Relaxed surfaces of Y2BiO2 (I4/mmm)

Miller indices refer to the conventional cell with roughly a = 3.9 Å, c = 13.5 Å. A slab's termination, or an adsorbate's site, needn't be the most stable one. Unless it was free, the lattice is the bulk crystal's, which may come from another functional.

A (001) slab (4 Bi, 8 O and 8 Y atoms), relaxed in r2SCAN:
20
Lattice="3.8689 0 0 0 7.7377 0 0 0 28.7907" pbc="T T F"
Bi 0 0 7.683
Y 1.934 1.775 9.934
Y 1.934 5.962 9.934
O 1.934 3.869 10.766
O 0 1.914 11.046
O 0 5.824 11.046
O 1.934 0 11.189
Y 0 3.869 12.005
Y 0 0 12.229
Bi 1.934 1.934 14.395
Bi 1.934 5.803 14.395
Y 0 3.869 16.561
Y 0 0 16.785
O 1.934 3.869 17.602
O 0 1.955 17.744
O 0 5.782 17.744
O 1.934 0 18.025
Y 1.934 2.094 18.856
Y 1.934 5.644 18.856
Bi 0 3.869 21.108

A (001) slab with Bi2 beyond the crystal's formula (6 Bi, 8 O and 8 Y atoms), relaxed in r2SCAN:
22
Lattice="3.8689 0 0 0 7.7377 0 0 0 28.7907" pbc="T T F"
Bi 0 0.391 7.413
Bi 0 3.438 7.398
Y 1.934 5.81 9.885
Y 1.934 1.937 9.953
O 0 5.808 10.949
O 1.934 3.9 11.018
O 1.934 7.714 11.023
O 0 1.938 11.079
Y 0 3.892 12.108
Y 0 7.724 12.112
Bi 1.934 1.939 14.401
Bi 1.934 5.807 14.389
Y 0 0.023 16.682
Y 0 3.855 16.679
O 0 5.807 17.711
O 1.934 0.031 17.773
O 0 1.939 17.842
O 1.934 3.845 17.768
Y 1.934 5.806 18.837
Y 1.934 1.941 18.905
Bi 0 4.26 21.378
Bi 0 7.307 21.393

A (001) slab with Y2O2 beyond the crystal's formula (1 Bi, 4 O and 4 Y atoms), relaxed in r2SCAN:
9
Lattice="3.8689 0 0 0 3.8689 0 0 0 24.2426" pbc="T T F"
Y 0 0 7.897
O 1.934 0 8.871
O 0 1.934 8.871
Y 1.934 1.934 10.087
Bi 0 0 12.121
Y 1.934 1.934 14.156
O 1.934 0 15.372
O 0 1.934 15.372
Y 0 0 16.345
